Relaxed structures from a DFT study of SiMe3(OEt) adsorbed on hydroxylated α-Al2O3(0001), with 15.3 bridging OH per nm²

They can include metastable forms and reference structures, such as a clean host or a free molecule. Learned potentials proposed many of the starting structures, and made any amorphous part.

The free adsorbate (C5H14OSi), relaxed in r2SCAN+rVV10:
21
C5H14OSi
Si -0.602 -0.593 -0.251
C -0.727 -1.509 1.372
H -1.194 -2.487 1.232
H 0.255 -1.682 1.819
H -1.33 -0.954 2.094
C 0.491 -1.556 -1.42
H 1.482 -1.736 -0.997
H 0.622 -1.025 -2.366
H 0.053 -2.531 -1.645
C -2.284 -0.311 -0.989
H -2.915 0.268 -0.312
H -2.21 0.239 -1.928
H -2.791 -1.257 -1.193
C 1.55 2.64 0.63
C 1.306 1.151 0.545
O 0.018 0.92 -0.006
H 1.495 3.09 -0.362
H 0.797 3.112 1.262
H 2.536 2.843 1.051
H 2.073 0.678 -0.082
H 1.374 0.7 1.544

A slab (Al49C5H35O85Si), relaxed in r2SCAN+rVV10 with the first 35 atoms held:
175
Lattice="12.5758 0 0 -6.2879 10.891 0 0 0 31" pbc="T T F"
Al 0.001 0 5
Al 8.085 1.556 5
Al 3.594 3.112 5
Al -0.897 4.668 5
Al 7.187 6.224 5
Al 2.696 7.78 5
Al -1.796 9.335 5
O 11.002 0.59 5.137
O 1.299 1.069 5.137
O 3.871 1.453 5.137
O 6.511 2.146 5.137
O 9.383 2.625 5.137
O -0.621 3.009 5.137
O 2.019 3.702 5.137
O 4.892 4.181 5.137
O 7.464 4.565 5.137
O -2.472 5.258 5.137
O 0.401 5.737 5.137
O 2.972 6.121 5.137
O 5.612 6.814 5.137
O -4.091 7.293 5.137
O -1.519 7.677 5.137
O 1.121 8.369 5.137
O 3.994 8.848 5.137
O 6.565 9.233 5.137
O -3.37 9.925 5.137
O -0.498 10.404 5.137
O 2.074 10.789 5.137
Al 5.391 1.038 6.002
Al 0.899 2.594 6.002
Al 8.984 4.149 6.002
Al 4.492 5.705 6.002
Al 0.001 7.261 6.002
Al -4.49 8.817 6.002
Al 3.594 10.373 6.002
Al 2.695 0.519 6.281
Al 10.78 2.075 6.281
Al 6.289 3.631 6.281
Al 1.798 5.187 6.281
Al -2.694 6.743 6.28
Al 5.391 8.299 6.281
Al 0.899 9.854 6.281
O 4.275 0.065 7.28
O 6.789 0.559 7.278
O 9.597 0.933 7.279
O -0.217 1.622 7.28
O 2.297 2.116 7.278
O 5.107 2.489 7.279
O 7.868 3.177 7.281
O 10.382 3.671 7.278
O 0.615 4.045 7.278
O 3.377 4.734 7.28
O 5.891 5.227 7.279
O 8.699 5.6 7.279
O -1.114 6.289 7.28
O 1.4 6.783 7.279
O 4.208 7.157 7.28
O 6.97 7.845 7.281
O -3.092 8.338 7.278
O -0.283 8.712 7.278
O 2.479 9.4 7.281
O 4.992 9.894 7.279
O -4.775 10.267 7.279
Al -0.896 4.666 8.148
Al -1.796 9.334 8.149
Al 0.002 0 8.153
Al 8.085 1.554 8.151
Al 3.594 3.111 8.152
Al 7.187 6.223 8.152
Al 2.697 7.778 8.151
Al 5.385 1.039 8.612
Al 0.898 2.593 8.611
Al 8.979 4.15 8.61
Al 4.49 5.705 8.612
Al -0.001 7.263 8.61
Al -4.494 8.819 8.613
Al 3.592 10.373 8.612
O 8.361 0.121 9.466
O 11.185 0.476 9.47
O 1.109 0.96 9.461
O 3.867 1.676 9.461
O 6.694 2.032 9.47
O 9.196 2.521 9.466
O -0.621 3.234 9.464
O 2.201 3.594 9.465
O 4.705 4.076 9.467
O 7.461 4.788 9.464
O -2.289 5.146 9.466
O 0.214 5.634 9.466
O 2.971 6.345 9.465
O 5.795 6.702 9.471
O 8.297 7.187 9.464
O -1.52 7.9 9.46
O 1.305 8.257 9.47
O 3.807 8.744 9.468
O 6.565 9.455 9.469
O -3.189 9.813 9.47
O -0.682 10.299 9.465
Al 2.69 0.518 10.398
Al 10.78 2.073 10.383
Al 6.288 3.63 10.387
Al 1.798 5.184 10.384
Al -2.695 6.741 10.381
Al 5.392 8.298 10.389
Al 0.9 9.853 10.386
Al 12.56 0.018 10.727
Al 8.062 1.577 10.723
Al 3.57 3.123 10.724
Al -0.922 4.689 10.717
Al 7.164 6.245 10.724
Al 2.674 7.8 10.722
Al -1.817 9.355 10.716
O 6.944 0.441 11.62
H 4.815 0.615 11.631
O 9.605 1.101 11.57
O -0.418 1.552 11.621
O 2.432 2.004 11.577
H 0.342 2.16 11.609
O 5.115 2.655 11.565
O 7.663 3.098 11.629
O -2.046 3.557 11.608
H 8.416 3.713 11.649
O 0.615 4.222 11.58
O 3.175 4.651 11.628
O 6.041 5.111 11.613
H 3.931 5.263 11.645
O 8.706 5.767 11.567
O -1.321 6.21 11.627
O 1.554 6.665 11.616
H -0.572 6.829 11.647
O 4.215 7.324 11.571
O 6.765 7.766 11.632
O -2.941 8.219 11.602
O -0.277 8.877 11.568
O 2.274 9.321 11.631
O 5.144 9.78 11.617
O -4.772 10.452 11.596
O -2.214 10.876 11.62
H 7.515 8.386 11.661
H 3.029 9.933 11.651
H 7.364 0.142 12.43
H -1.64 3.269 12.429
H 6.441 4.818 12.435
H 1.97 6.377 12.433
H -2.549 7.913 12.424
H 5.556 9.494 12.435
H 9.763 1.376 12.473
H 2.662 1.722 12.472
H 5.267 2.912 12.475
H 0.743 4.552 12.469
H 8.874 6.028 12.472
H 4.382 7.595 12.473
H -0.112 9.136 12.474
H -4.617 10.768 12.492
H -2.472 9.567 13.678
H 5.399 1.195 13.829
H 2.4 3.721 13.761
H 0.519 2.044 13.865
O 2.254 1.07 14.246
C 1.301 2.071 14.627
C 1.92 3.453 14.706
C -2.615 9.598 14.761
C 5.072 1.401 14.852
H 1.142 4.191 14.927
H 4.967 2.483 14.97
H -3.503 9.011 15.008
Si 3.483 0.495 15.217
H -1.751 9.141 15.248
H 5.869 1.074 15.527
H 2.663 3.514 15.505
H 0.85 1.793 15.586
C 3.002 0.708 17.01
H 2.063 0.198 17.238
H 2.894 1.756 17.297
H 3.773 0.274 17.652

A slab (Al49C5H35O85Si), relaxed in r2SCAN+rVV10 with the first 35 atoms held:
175
Lattice="12.5758 0 0 -6.2879 10.891 0 0 0 31" pbc="T T F"
Al 0.001 0 5
Al 8.085 1.556 5
Al 3.594 3.112 5
Al -0.897 4.668 5
Al 7.187 6.224 5
Al 2.696 7.78 5
Al -1.796 9.335 5
O 11.002 0.59 5.137
O 1.299 1.069 5.137
O 3.871 1.453 5.137
O 6.511 2.146 5.137
O 9.383 2.625 5.137
O -0.621 3.009 5.137
O 2.019 3.702 5.137
O 4.892 4.181 5.137
O 7.464 4.565 5.137
O -2.472 5.258 5.137
O 0.401 5.737 5.137
O 2.972 6.121 5.137
O 5.612 6.814 5.137
O -4.091 7.293 5.137
O -1.519 7.677 5.137
O 1.121 8.369 5.137
O 3.994 8.848 5.137
O 6.565 9.233 5.137
O -3.37 9.925 5.137
O -0.498 10.404 5.137
O 2.074 10.789 5.137
Al 5.391 1.038 6.002
Al 0.899 2.594 6.002
Al 8.984 4.149 6.002
Al 4.492 5.705 6.002
Al 0.001 7.261 6.002
Al -4.49 8.817 6.002
Al 3.594 10.373 6.002
Al 2.696 0.519 6.28
Al 10.78 2.075 6.28
Al 6.289 3.631 6.281
Al 1.797 5.187 6.281
Al -2.694 6.743 6.28
Al 5.39 8.298 6.282
Al 0.899 9.854 6.281
O 4.275 0.066 7.28
O 6.789 0.56 7.278
O 9.598 0.933 7.279
O -0.216 1.62 7.28
O 2.298 2.115 7.277
O 5.107 2.489 7.278
O 7.868 3.177 7.281
O 10.382 3.671 7.277
O 0.615 4.044 7.277
O 3.377 4.733 7.281
O 5.891 5.227 7.278
O 8.699 5.601 7.279
O -1.116 6.289 7.279
O 1.399 6.783 7.278
O 4.207 7.156 7.281
O 6.97 7.845 7.281
O -3.092 8.339 7.279
O -0.283 8.712 7.279
O 2.479 9.4 7.282
O 4.992 9.893 7.279
O -4.775 10.268 7.279
Al 3.594 3.111 8.149
Al -0.896 4.667 8.149
Al -1.794 9.335 8.149
Al 8.087 1.554 8.15
Al 7.187 6.222 8.15
Al 2.695 7.777 8.157
Al -6.287 10.89 8.15
Al 5.389 1.04 8.61
Al 0.896 2.595 8.61
Al 8.981 4.151 8.61
Al 4.486 5.707 8.614
Al -0.001 7.26 8.611
Al -4.494 8.818 8.611
Al 3.591 10.37 8.612
O 8.361 0.121 9.464
O 11.185 0.477 9.468
O 1.112 0.965 9.466
O 3.87 1.677 9.462
O 6.696 2.034 9.468
O 9.196 2.52 9.464
O -0.625 3.229 9.459
O 2.203 3.587 9.469
O 4.709 4.076 9.463
O 7.464 4.79 9.464
O -2.291 5.144 9.469
O 0.211 5.629 9.459
O 2.966 6.343 9.467
O 5.796 6.702 9.469
O 8.299 7.189 9.467
O -1.52 7.902 9.465
O 1.302 8.257 9.47
O 3.805 8.742 9.47
O 6.564 9.456 9.465
O -3.187 9.814 9.468
O -0.684 10.302 9.464
Al 2.696 0.52 10.383
Al 10.778 2.073 10.382
Al 6.292 3.631 10.384
Al 1.79 5.18 10.399
Al -2.692 6.74 10.386
Al 5.388 8.297 10.389
Al 0.901 9.852 10.384
Al 12.555 0.021 10.722
Al 8.063 1.577 10.721
Al 3.576 3.134 10.717
Al -0.915 4.681 10.718
Al 7.165 6.245 10.72
Al 2.668 7.79 10.734
Al -1.819 9.358 10.718
O 6.943 0.444 11.615
H 4.824 0.603 11.645
O 9.605 1.101 11.569
O -0.418 1.549 11.624
O 2.457 2 11.614
H 0.326 2.176 11.622
O 5.116 2.654 11.566
O 7.664 3.098 11.629
O -2.044 3.554 11.61
O 0.616 4.217 11.573
O 3.178 4.654 11.618
O 6.044 5.11 11.612
H 3.919 5.282 11.642
O 8.705 5.773 11.578
O -1.314 6.212 11.62
O 1.532 6.665 11.602
H -0.548 6.813 11.611
O 4.217 7.321 11.567
O 6.765 7.766 11.63
O -2.939 8.223 11.614
H 7.516 8.383 11.649
O -0.28 8.894 11.574
O 2.272 9.319 11.631
O 5.143 9.781 11.612
H 3.03 9.929 11.65
O -4.767 10.439 11.57
O -2.218 10.88 11.628
H 8.418 3.711 11.656
H 7.359 0.153 12.43
H 2.873 1.691 12.422
H -1.635 3.263 12.429
H 6.452 4.82 12.431
H -2.527 7.942 12.435
H 5.539 9.49 12.437
H 9.766 1.377 12.471
H 5.294 2.915 12.469
H 0.753 4.517 12.482
H 8.841 6.077 12.475
H 1.804 6.372 12.478
H 4.379 7.556 12.48
H -0.136 9.22 12.463
H -4.605 10.71 12.473
H -0.249 7.538 13.667
H 0.754 2.372 13.831
H 2.772 3.862 13.829
H -1.909 5.054 13.841
O 1.17 5.011 14.254
C 2.029 3.924 14.626
C -0.055 7.484 14.739
C 1.278 2.614 14.758
C -1.651 4.904 14.894
H 0.892 7.994 14.936
H 1.983 1.806 14.973
H -1.654 3.832 15.103
Si 0.004 5.694 15.231
H -0.85 8.019 15.264
H -2.436 5.362 15.503
H 0.553 2.644 15.575
H 2.539 4.174 15.563
C 0.497 5.499 17.022
H 1.473 5.951 17.218
H 0.541 4.455 17.338
H -0.231 6.003 17.663

A slab (Al49C5H35O85Si), relaxed in r2SCAN+rVV10 with the first 35 atoms held:
175
Lattice="12.5758 0 0 -6.2879 10.891 0 0 0 31" pbc="T T F"
Al 0.001 0 5
Al 8.085 1.556 5
Al 3.594 3.112 5
Al -0.897 4.668 5
Al 7.187 6.224 5
Al 2.696 7.78 5
Al -1.796 9.335 5
O 11.002 0.59 5.137
O 1.299 1.069 5.137
O 3.871 1.453 5.137
O 6.511 2.146 5.137
O 9.383 2.625 5.137
O -0.621 3.009 5.137
O 2.019 3.702 5.137
O 4.892 4.181 5.137
O 7.464 4.565 5.137
O -2.472 5.258 5.137
O 0.401 5.737 5.137
O 2.972 6.121 5.137
O 5.612 6.814 5.137
O -4.091 7.293 5.137
O -1.519 7.677 5.137
O 1.121 8.369 5.137
O 3.994 8.848 5.137
O 6.565 9.233 5.137
O -3.37 9.925 5.137
O -0.498 10.404 5.137
O 2.074 10.789 5.137
Al 5.391 1.038 6.002
Al 0.899 2.594 6.002
Al 8.984 4.149 6.002
Al 4.492 5.705 6.002
Al 0.001 7.261 6.002
Al -4.49 8.817 6.002
Al 3.594 10.373 6.002
Al 2.696 0.519 6.281
Al 10.78 2.075 6.281
Al 6.289 3.631 6.281
Al 1.797 5.187 6.28
Al -2.694 6.743 6.281
Al 5.391 8.299 6.281
Al 0.899 9.855 6.281
O 4.275 0.066 7.281
O 6.788 0.56 7.278
O 9.597 0.933 7.28
O -0.216 1.622 7.281
O 2.297 2.116 7.278
O 5.106 2.489 7.278
O 7.869 3.177 7.282
O 10.382 3.67 7.279
O 0.614 4.045 7.279
O 3.377 4.733 7.28
O 5.891 5.227 7.278
O 8.7 5.601 7.279
O -1.114 6.289 7.282
O 1.399 6.783 7.277
O 4.208 7.156 7.277
O 6.971 7.845 7.281
O -3.091 8.338 7.279
O -0.284 8.712 7.279
O 2.478 9.401 7.28
O 4.992 9.895 7.277
O -4.775 10.268 7.279
Al 3.595 3.111 8.149
Al 2.696 7.778 8.148
Al 8.086 1.554 8.155
Al -0.897 4.667 8.152
Al 7.188 6.222 8.151
Al -1.795 9.335 8.152
Al -6.288 10.89 8.151
Al 5.389 1.038 8.61
Al 0.895 2.595 8.611
Al 8.981 4.148 8.613
Al 4.49 5.707 8.61
Al -0.002 7.262 8.611
Al -4.494 8.818 8.611
Al 3.589 10.375 8.612
O 8.357 0.121 9.463
O 11.186 0.478 9.469
O 1.112 0.965 9.466
O 3.868 1.678 9.461
O 6.694 2.035 9.468
O 9.196 2.52 9.47
O -0.622 3.233 9.466
O 2.201 3.591 9.469
O 4.705 4.078 9.464
O 7.463 4.789 9.464
O -2.288 5.146 9.469
O 0.214 5.633 9.467
O 2.97 6.344 9.46
O 5.798 6.701 9.466
O 8.299 7.189 9.467
O -1.519 7.9 9.469
O 1.301 8.255 9.471
O 3.81 8.742 9.46
O 6.564 9.457 9.464
O -3.187 9.811 9.468
O -0.685 10.298 9.465
Al 2.695 0.517 10.382
Al 10.779 2.074 10.391
Al 6.29 3.629 10.384
Al 1.798 5.187 10.384
Al -2.695 6.741 10.387
Al 5.393 8.297 10.386
Al 0.896 9.853 10.395
Al 12.554 0.02 10.723
Al 8.06 1.571 10.731
Al 3.57 3.133 10.719
Al -0.92 4.688 10.723
Al 7.165 6.244 10.723
Al 2.678 7.801 10.713
Al -1.816 9.352 10.723
O 6.932 0.443 11.605
H 4.833 0.604 11.591
O 9.606 1.097 11.565
O -0.421 1.541 11.631
O 2.447 2 11.61
O 5.112 2.66 11.562
O 7.66 3.096 11.633
O -2.045 3.557 11.611
O 0.622 4.219 11.574
O 3.174 4.655 11.628
O 6.04 5.111 11.611
H 3.931 5.265 11.641
O 8.706 5.768 11.57
O -1.321 6.212 11.627
O 1.564 6.669 11.619
H -0.574 6.834 11.64
O 4.219 7.321 11.56
O 6.764 7.765 11.629
O -2.94 8.223 11.617
O -0.281 8.893 11.597
O 2.28 9.328 11.603
O 5.139 9.779 11.607
H 3.018 9.961 11.617
O -4.766 10.435 11.569
O -2.213 10.885 11.616
H 0.332 2.156 11.654
H 8.415 3.708 11.654
H 7.516 8.381 11.655
H 2.847 1.716 12.435
H -1.654 3.269 12.44
H 6.441 4.821 12.433
H 1.998 6.36 12.419
H -2.524 7.933 12.433
H 5.512 9.495 12.444
H 7.226 0.18 12.484
H 9.769 1.317 12.482
H 5.278 2.918 12.468
H 0.776 4.501 12.475
H 8.871 6.037 12.473
H 4.4 7.552 12.471
H -0.135 9.23 12.485
H -4.606 10.703 12.473
H 5.08 0.938 13.619
H 3.033 8.815 13.603
H 0.282 7.206 13.712
H 6.401 1.842 14.379
C 5.524 1.22 14.573
C 3.056 8.673 14.686
O 0.649 10.165 14.653
C 0.3 7.311 14.799
H 3.5 7.701 14.92
H 4.797 1.805 15.143
H -0.735 7.396 15.144
H 3.69 9.449 15.123
H 0.705 6.386 15.222
Si 1.315 8.785 15.321
C -0.375 10.878 15.352
H -1.251 10.23 15.492
H 6.279 0.265 16.347
C 1.307 8.919 17.186
H 1.83 9.815 17.531
H 1.824 8.056 17.613
H 0.299 8.934 17.604

A slab (Al49C5H35O85Si), relaxed in r2SCAN+rVV10 with the first 35 atoms held:
175
Lattice="12.5758 0 0 -6.2879 10.891 0 0 0 31" pbc="T T F"
Al 0.001 0 5
Al 8.085 1.556 5
Al 3.594 3.112 5
Al -0.897 4.668 5
Al 7.187 6.224 5
Al 2.696 7.78 5
Al -1.796 9.335 5
O 11.002 0.59 5.137
O 1.299 1.069 5.137
O 3.871 1.453 5.137
O 6.511 2.146 5.137
O 9.383 2.625 5.137
O -0.621 3.009 5.137
O 2.019 3.702 5.137
O 4.892 4.181 5.137
O 7.464 4.565 5.137
O -2.472 5.258 5.137
O 0.401 5.737 5.137
O 2.972 6.121 5.137
O 5.612 6.814 5.137
O -4.091 7.293 5.137
O -1.519 7.677 5.137
O 1.121 8.369 5.137
O 3.994 8.848 5.137
O 6.565 9.233 5.137
O -3.37 9.925 5.137
O -0.498 10.404 5.137
O 2.074 10.789 5.137
Al 5.391 1.038 6.002
Al 0.899 2.594 6.002
Al 8.984 4.149 6.002
Al 4.492 5.705 6.002
Al 0.001 7.261 6.002
Al -4.49 8.817 6.002
Al 3.594 10.373 6.002
Al 2.695 0.519 6.281
Al 10.78 2.075 6.281
Al 6.289 3.631 6.281
Al 1.798 5.187 6.281
Al -2.694 6.742 6.281
Al 5.391 8.299 6.281
Al 0.899 9.854 6.28
O 4.275 0.065 7.28
O 6.789 0.559 7.278
O 9.597 0.933 7.279
O -0.217 1.622 7.28
O 2.297 2.116 7.277
O 5.107 2.489 7.279
O 7.868 3.177 7.282
O 10.382 3.671 7.278
O 0.614 4.045 7.278
O 3.377 4.733 7.28
O 5.891 5.227 7.279
O 8.699 5.6 7.279
O -1.114 6.289 7.28
O 1.399 6.783 7.279
O 4.208 7.156 7.28
O 6.97 7.845 7.282
O -3.092 8.338 7.278
O -0.283 8.712 7.279
O 2.479 9.4 7.281
O 4.992 9.894 7.279
O -4.775 10.267 7.278
Al -0.897 4.666 8.149
Al -1.796 9.334 8.149
Al 0.002 0 8.151
Al 8.086 1.554 8.151
Al 3.594 3.11 8.152
Al 7.187 6.222 8.152
Al 2.697 7.778 8.151
Al 5.386 1.039 8.611
Al 0.897 2.593 8.611
Al 8.979 4.15 8.611
Al 4.489 5.704 8.613
Al -0.002 7.262 8.61
Al -4.494 8.818 8.612
Al 3.591 10.373 8.611
O 8.361 0.12 9.465
O 11.184 0.477 9.468
O 1.108 0.959 9.459
O 3.867 1.676 9.46
O 6.694 2.032 9.471
O 9.196 2.521 9.466
O -0.622 3.234 9.463
O 2.201 3.594 9.465
O 4.704 4.076 9.468
O 7.461 4.788 9.465
O -2.289 5.146 9.467
O 0.214 5.634 9.466
O 2.971 6.343 9.466
O 5.795 6.701 9.471
O 8.297 7.187 9.466
O -1.521 7.9 9.462
O 1.305 8.256 9.47
O 3.807 8.743 9.467
O 6.565 9.454 9.468
O -3.19 9.812 9.47
O -0.682 10.299 9.464
Al 2.69 0.519 10.395
Al 10.781 2.073 10.385
Al 6.287 3.629 10.388
Al 1.797 5.184 10.386
Al -2.695 6.742 10.384
Al 5.391 8.296 10.389
Al 0.9 9.852 10.385
Al 12.555 0.017 10.722
Al 8.063 1.577 10.723
Al 3.567 3.122 10.725
Al -0.923 4.689 10.717
Al 7.163 6.244 10.725
Al 2.674 7.798 10.722
Al -1.816 9.356 10.716
O 6.949 0.439 11.621
H 4.809 0.621 11.633
O 9.606 1.102 11.571
O -0.418 1.548 11.62
O 2.43 1.998 11.574
H 0.345 2.153 11.617
O 5.113 2.652 11.565
O 7.662 3.097 11.63
O -2.046 3.557 11.609
O 0.615 4.221 11.578
O 3.171 4.647 11.634
O 6.039 5.109 11.614
O 8.706 5.768 11.569
O -1.321 6.21 11.628
O 1.554 6.664 11.616
H -0.572 6.829 11.649
O 4.214 7.322 11.571
O 6.763 7.764 11.632
O -2.94 8.222 11.606
O -0.277 8.879 11.569
O 2.275 9.32 11.63
O 5.141 9.778 11.613
H 3.032 9.931 11.649
O -4.776 10.448 11.595
O -2.215 10.877 11.616
H 8.415 3.712 11.65
H 3.929 5.257 11.651
H 7.514 8.382 11.664
H 7.381 0.135 12.424
H -1.645 3.277 12.435
H 6.44 4.816 12.436
H 1.971 6.376 12.432
H -2.547 7.924 12.43
H 5.549 9.497 12.435
H 9.765 1.374 12.474
H 2.67 1.731 12.473
H 5.267 2.903 12.476
H 0.736 4.546 12.471
H 8.872 6.03 12.474
H 4.382 7.593 12.473
H -0.118 9.151 12.473
H -4.642 10.784 12.485
H -2.703 9.739 13.649
H 5.644 1.156 13.777
H 2.409 3.453 13.778
H 0.125 2.409 13.913
O 2.534 1.478 14.337
C 2.106 2.818 14.619
C -2.75 9.795 14.74
C 5.385 1.36 14.819
C 0.604 2.84 14.796
H 0.247 3.865 14.932
H 5.431 2.442 14.976
H -3.698 9.364 15.07
Si 3.695 0.685 15.231
H -1.94 9.191 15.158
H 6.156 0.913 15.452
H 2.605 3.194 15.52
H 0.307 2.256 15.669
C 3.35 0.924 17.053
H 2.331 0.624 17.306
H 3.489 1.956 17.381
H 4.032 0.305 17.643

The free adsorbate (C5H14OSi), relaxed in r2SCAN+rVV10:
21
C5H14OSi
Si 0.386 -0.708 0.028
C 0.616 -2.484 -0.476
H 1.463 -2.94 0.041
H -0.275 -3.074 -0.253
H 0.802 -2.556 -1.549
C -0.05 -0.572 1.84
H -0.969 -1.114 2.074
H -0.184 0.465 2.155
H 0.747 -0.997 2.455
C 1.956 0.245 -0.315
H 2.189 0.233 -1.382
H 1.883 1.288 -0.003
H 2.804 -0.2 0.213
C -1.116 2.265 -0.622
C -1.76 0.894 -0.559
O -0.86 -0.146 -0.899
H -0.337 2.373 0.135
H -0.666 2.429 -1.602
H -1.863 3.043 -0.449
H -2.179 0.718 0.44
H -2.587 0.836 -1.272
